Relaxed structures: AgNiI4

Shear strain was applied to AgNiI4 between [010] and [100]. The strain is the decrease of the right angle between them, in hundredths of a radian. Indices refer to the conventional cell of the ordered crystal (C2). On the tetragonal axes of the simpler crystal in which Ni and Ag aren't told apart, [010] is of the type <001> and [100] is of the type <110>. Only the atoms relaxed in the strained cells.

AgNiI4 (C2), +1.5% shear strain between [010] and [100], spin-polarized, relaxed in PBEsol (VASP):
12
Lattice="-5.5245 -4.3033 -0.0013 -5.4604 4.2211 0.0013 0.0011 0.1379 -8.6182" pbc="T T T"
Ag -5.469 4.348 -8.609
I -6.871 1.998 -8.532
I -4.108 -0.009 -6.674
Ni -8.213 2.169 -6.463
I -9.567 0.119 -6.261
I -6.88 2.377 -4.394
Ag -5.501 0.017 -4.301
I -6.903 -2.332 -4.225
I -9.602 -0.12 -2.365
Ni -8.246 -2.162 -2.155
I -4.075 0.091 -1.952
I -6.913 -1.954 -0.086

AgNiI4 (C2), +3% shear strain between [010] and [100], spin-polarized, relaxed in PBEsol (VASP):
12
Lattice="-5.5565 -4.3445 -0.0013 -5.4284 4.18 0.0012 0.0021 0.1379 -8.6182" pbc="T T T"
Ag -5.434 4.295 -8.597
I -6.852 1.954 -8.535
I -4.128 -0.038 -6.677
Ni -8.197 2.103 -6.464
I -9.547 0.049 -6.263
I -6.866 2.33 -4.397
Ag -5.499 -0.036 -4.289
I -6.917 -2.377 -4.227
I -9.621 -0.19 -2.368
Ni -2.705 2.117 -2.155
I -4.056 0.063 -1.954
I -6.931 -2.001 -0.089

AgNiI4 (C2), +4.5% shear strain between [010] and [100], spin-polarized, relaxed in PBEsol (VASP):
12
Lattice="-5.5885 -4.3856 -0.0013 -5.3964 4.1389 0.0012 0.0032 0.1379 -8.6182" pbc="T T T"
Ag -5.401 4.242 -8.589
I -6.833 1.91 -8.537
I -4.139 -0.069 -6.679
Ni -8.178 2.032 -6.464
I -9.538 -0.017 -6.264
I -6.849 2.287 -4.4
Ag -5.499 -0.089 -4.281
I -6.931 -2.421 -4.23
I -9.633 -0.261 -2.37
Ni -2.687 2.087 -2.155
I -4.047 0.038 -1.955
I -6.946 -2.044 -0.092
